Relaxed structures: I-42m Cu2CdGeSe4(001) on C2/m BiS2(10-1)

3 cells of Cu2CdGeSe4(001) on 2 of BiS2(10-1), with [1-10] along [010]; the film is strained by +4.2% and −1.1% in the plane and −2.1% along its normal. The learned potential PET-MAD placed the film on the substrate, for up to three pairs of terminations. DFT then relaxed up to 6 Å on each side of the interface, with the rest of the substrate held and the rest of the film rigid, and the same atoms of each slab alone.

The interface (32 Bi, 12 Cd, 24 Cu, 12 Ge, 64 S and 48 Se atoms), relaxed in r2SCAN+rVV10:
192
Lattice="-8.0466 0 0 -4.0233 -12.7182 0 0 0 56" pbc="T T F"
S -8.066 -7.675 6.657
S -4.042 -7.675 6.657
Bi -8.034 -11.441 6.836
Bi -4.011 -11.441 6.836
S -8.061 -1.043 7.408
S -4.038 -1.043 7.408
Bi -10.094 -6.648 8.038
Bi -6.07 -6.648 8.038
S -8.053 -4.449 8.021
S -4.029 -4.449 8.021
S -10.045 -11.153 8.638
S -6.022 -11.153 8.638
S -10.059 -9.33 9.549
S -6.036 -9.33 9.549
S -8.042 -3.64 9.927
S -4.019 -3.64 9.927
Bi -6.034 -1.567 9.996
Bi -2.011 -1.567 9.996
S -8.046 -6.881 10.59
S -4.022 -6.881 10.59
S -8.046 -12.566 11.063
S -4.023 -12.566 11.063
Bi -8.048 -9.316 11.589
Bi -4.024 -9.316 11.589
Bi -6.035 -5.698 12.159
Bi -2.012 -5.698 12.159
S -6.035 -2.412 12.551
S -2.012 -2.412 12.551
S -10.058 -8.139 13.099
S -6.035 -8.139 13.099
Bi -8.047 -0.755 13.519
Bi -4.023 -0.755 13.519
S -10.058 -11.374 13.651
S -6.035 -11.374 13.651
S -8.047 -5.624 14.177
S -4.023 -5.624 14.177
S -8.047 -3.795 15.106
S -4.023 -3.795 15.106
S -10.058 -10.762 15.631
S -6.035 -10.762 15.631
Bi -8.047 -8.664 15.763
Bi -4.023 -8.664 15.763
S -6.035 -1.28 16.183
S -2.012 -1.28 16.183
S -10.058 -7.007 16.732
S -6.035 -7.007 16.732
Bi -6.035 -3.721 17.123
Bi -2.012 -3.721 17.123
Bi -8.047 -0.163 17.823
Bi -4.023 -0.163 17.823
S -8.047 -9.596 18.215
S -4.023 -9.596 18.215
S -8.047 -2.605 18.763
S -4.023 -2.605 18.763
Bi -10.058 -7.939 19.183
Bi -6.035 -7.939 19.183
S -8.047 -5.84 19.315
S -4.023 -5.84 19.315
S -6.035 -0.09 19.841
S -2.012 -0.09 19.841
S -10.058 -10.979 20.77
S -6.035 -10.979 20.77
S -8.047 -5.228 21.296
S -4.023 -5.228 21.296
Bi -6.035 -3.13 21.427
Bi -2.012 -3.13 21.427
S -8.047 -8.463 21.847
S -4.023 -8.463 21.847
S -8.047 -1.472 22.396
S -4.023 -1.472 22.396
Bi -8.047 -10.905 22.787
Bi -4.023 -10.905 22.787
Bi -10.094 -7.194 23.325
Bi -6.077 -7.329 23.387
S -2.002 -4.051 23.882
S -6.028 -4.029 23.867
S -6.053 -9.768 24.407
S -10.07 -9.708 24.38
Bi -3.932 -2.356 24.926
Bi -7.918 -2.351 24.961
S -5.994 -0.231 25.152
S -2.078 -0.233 25.233
S -3.985 -7.264 25.318
S -8.094 -7.311 25.364
S -7.979 -5.467 26.249
S -4.01 -5.443 26.243
Bi -3.496 -10.047 26.772
S -9.95 -12.287 27.148
S -6.049 -2.898 27.228
S -6.145 -12.349 27.252
Bi -7.575 -9.902 27.275
S -2.074 -2.933 27.587
S -5.798 -8.19 27.919
S -9.999 -8.549 28.062
Bi -1.975 -5.404 28.098
Bi -6.02 -5.305 28.084
Cu -8.017 -2.675 28.178
Cu -3.991 -0.215 28.523
Cu -3.971 -8.473 29.27
Se -7.854 -10.864 30.025
Se -4.204 -2.14 30.023
Se -4.102 -10.712 30.12
Se -8.14 -6.514 30.285
Se -7.939 -1.697 30.301
Se -3.878 -6.327 30.376
Ge -5.968 -10.615 31.556
Cd -10.005 -10.475 31.615
Cd -2.126 -2.021 31.62
Ge -5.992 -1.913 31.571
Ge -9.975 -6.28 31.769
Cd -6.08 -6.201 31.939
Se -5.996 -8.649 33.041
Se -5.999 -12.466 33.106
Se -10.005 -8.255 33.131
Se -1.95 -4.306 33.118
Se -5.976 -3.844 33.108
Se -5.944 -0.018 33.093
Cu -12.001 -12.635 34.349
Cu -7.987 -12.633 34.407
Cu -7.967 -8.398 34.386
Cu -4.005 -8.392 34.376
Cu -7.98 -4.138 34.385
Cu -3.968 -4.147 34.381
Se -8.146 -10.506 35.545
Se -3.821 -10.509 35.539
Se -7.844 -6.27 35.539
Se -4.122 -6.267 35.545
Se -8.146 -2.027 35.545
Se -3.821 -2.03 35.539
Ge -10.008 -10.511 37.049
Ge -5.985 -6.272 37.049
Ge -1.962 -2.032 37.049
Cd -5.982 -10.517 37.075
Cd -10.005 -6.277 37.075
Cd -5.982 -2.038 37.075
Se -10.011 -12.457 38.482
Se -10.008 -8.57 38.487
Se -5.988 -8.218 38.482
Se -5.985 -4.33 38.487
Se -1.965 -3.978 38.482
Se -1.962 -0.091 38.487
Cu -12.021 -12.627 39.777
Cu -8.001 -12.629 39.773
Cu -7.997 -8.387 39.777
Cu -3.978 -8.39 39.773
Cu -8.001 -4.151 39.773
Cu -3.974 -4.148 39.777
Se -7.844 -10.509 40.941
Se -4.122 -10.506 40.946
Se -8.146 -6.267 40.946
Se -3.821 -6.27 40.941
Se -7.844 -2.03 40.941
Se -4.122 -2.027 40.946
Cd -10.005 -10.517 42.477
Ge -5.985 -10.511 42.451
Ge -10.008 -6.272 42.451
Cd -5.982 -6.277 42.477
Ge -5.985 -2.032 42.451
Cd -1.959 -2.038 42.477
Se -5.988 -12.457 43.884
Se -5.985 -8.57 43.888
Se -10.011 -8.218 43.884
Se -1.962 -4.33 43.888
Se -5.988 -3.978 43.884
Se -5.985 -0.091 43.888
Cu -12.025 -12.629 45.175
Cu -7.997 -12.627 45.178
Cu -8.001 -8.39 45.175
Cu -3.974 -8.387 45.178
Cu -3.978 -4.151 45.175
Cu -7.997 -4.148 45.178
Se -8.132 -10.497 46.331
Se -3.835 -10.516 46.325
Se -7.858 -6.277 46.325
Se -4.109 -6.258 46.331
Se -8.132 -2.019 46.331
Se -3.835 -2.037 46.325
Ge -10.009 -10.509 47.822
Ge -5.986 -6.27 47.822
Ge -1.962 -2.03 47.822
Cd -5.982 -10.509 47.939
Cd -10.006 -6.269 47.939
Cd -5.982 -2.03 47.939
Se -9.802 -12.389 49.305
Se -10.213 -8.629 49.303
Se -5.779 -8.15 49.305
Se -6.189 -4.39 49.303
Se -1.755 -3.91 49.305
Se -2.166 -0.15 49.303
Cu -12.021 -12.619 49.356
Cu -7.997 -8.38 49.356
Cu -3.974 -4.141 49.356

The strained slab of I-42m Cu2CdGeSe4(001) alone (12 Cd, 24 Cu, 12 Ge and 48 Se atoms), relaxed in r2SCAN+rVV10:
96
Lattice="-8.0466 0 0 -4.0233 -12.7182 0 0 0 33.6" pbc="T T F"
Cu -7.996 -12.63 7.151
Se -4.146 -10.633 7.185
Se -7.816 -10.389 7.186
Cu -3.973 -8.391 7.151
Se -8.17 -6.394 7.184
Se -3.792 -6.15 7.186
Cu -7.996 -4.152 7.15
Se -4.146 -2.154 7.185
Se -7.816 -1.911 7.186
Cd -10.004 -10.515 8.715
Ge -5.981 -10.514 8.721
Ge -10.004 -6.275 8.721
Cd -5.981 -6.276 8.715
Ge -5.981 -2.036 8.721
Cd -1.958 -2.037 8.715
Se -5.982 -12.457 10.165
Se -5.979 -8.572 10.166
Se -10.005 -8.218 10.165
Se -1.956 -4.333 10.166
Se -5.982 -3.979 10.165
Se -5.979 -0.094 10.166
Cu -12.016 -12.637 11.451
Cu -7.992 -12.634 11.451
Cu -7.993 -8.398 11.451
Cu -3.969 -8.395 11.451
Cu -7.992 -4.155 11.451
Cu -3.969 -4.158 11.451
Se -8.141 -10.515 12.611
Se -3.817 -10.517 12.606
Se -7.84 -6.278 12.606
Se -4.118 -6.275 12.611
Se -8.141 -2.036 12.611
Se -3.817 -2.038 12.606
Ge -10.004 -10.52 14.116
Cd -5.978 -10.525 14.142
Cd -10.001 -6.285 14.142
Ge -5.981 -6.28 14.116
Cd -5.978 -2.046 14.142
Ge -1.957 -2.041 14.116
Se -10.007 -12.466 15.549
Se -5.984 -8.226 15.549
Se -1.961 -3.987 15.549
Se -10.004 -8.578 15.553
Se -5.981 -4.339 15.553
Se -1.958 -0.099 15.553
Cu -12.016 -12.635 16.843
Cu -7.997 -12.638 16.839
Cu -7.993 -8.396 16.843
Cu -3.974 -8.398 16.839
Cu -7.997 -4.159 16.839
Cu -3.97 -4.157 16.843
Se -7.84 -10.517 18.007
Se -4.118 -10.515 18.012
Se -8.141 -6.275 18.012
Se -3.817 -6.278 18.007
Se -7.84 -2.038 18.007
Se -4.118 -2.036 18.012
Cd -10.001 -10.525 19.543
Ge -5.981 -10.52 19.517
Ge -10.004 -6.28 19.517
Cd -5.978 -6.285 19.543
Ge -5.981 -2.041 19.517
Cd -1.955 -2.046 19.543
Se -5.984 -12.466 20.95
Se -5.981 -8.578 20.955
Se -10.007 -8.226 20.95
Se -1.958 -4.339 20.955
Se -5.984 -3.987 20.95
Se -5.981 -0.099 20.955
Cu -12.021 -12.638 22.241
Cu -7.993 -12.635 22.245
Cu -7.997 -8.398 22.241
Cu -3.97 -8.396 22.245
Cu -7.993 -4.157 22.245
Cu -3.974 -4.159 22.241
Se -8.128 -10.506 23.397
Se -3.83 -10.525 23.392
Se -7.854 -6.285 23.392
Se -4.105 -6.266 23.397
Se -8.128 -2.027 23.397
Se -3.83 -2.046 23.392
Ge -10.005 -10.518 24.889
Ge -5.982 -6.278 24.889
Ge -1.958 -2.039 24.889
Cd -5.978 -10.517 25.006
Cd -10.002 -6.278 25.006
Cd -5.978 -2.038 25.006
Cu -12.016 -12.628 26.423
Se -9.798 -12.397 26.371
Se -10.209 -8.637 26.369
Cu -7.993 -8.388 26.423
Se -5.775 -8.158 26.371
Se -6.185 -4.398 26.369
Cu -3.97 -4.149 26.423
Se -1.751 -3.919 26.371
Se -2.162 -0.159 26.369
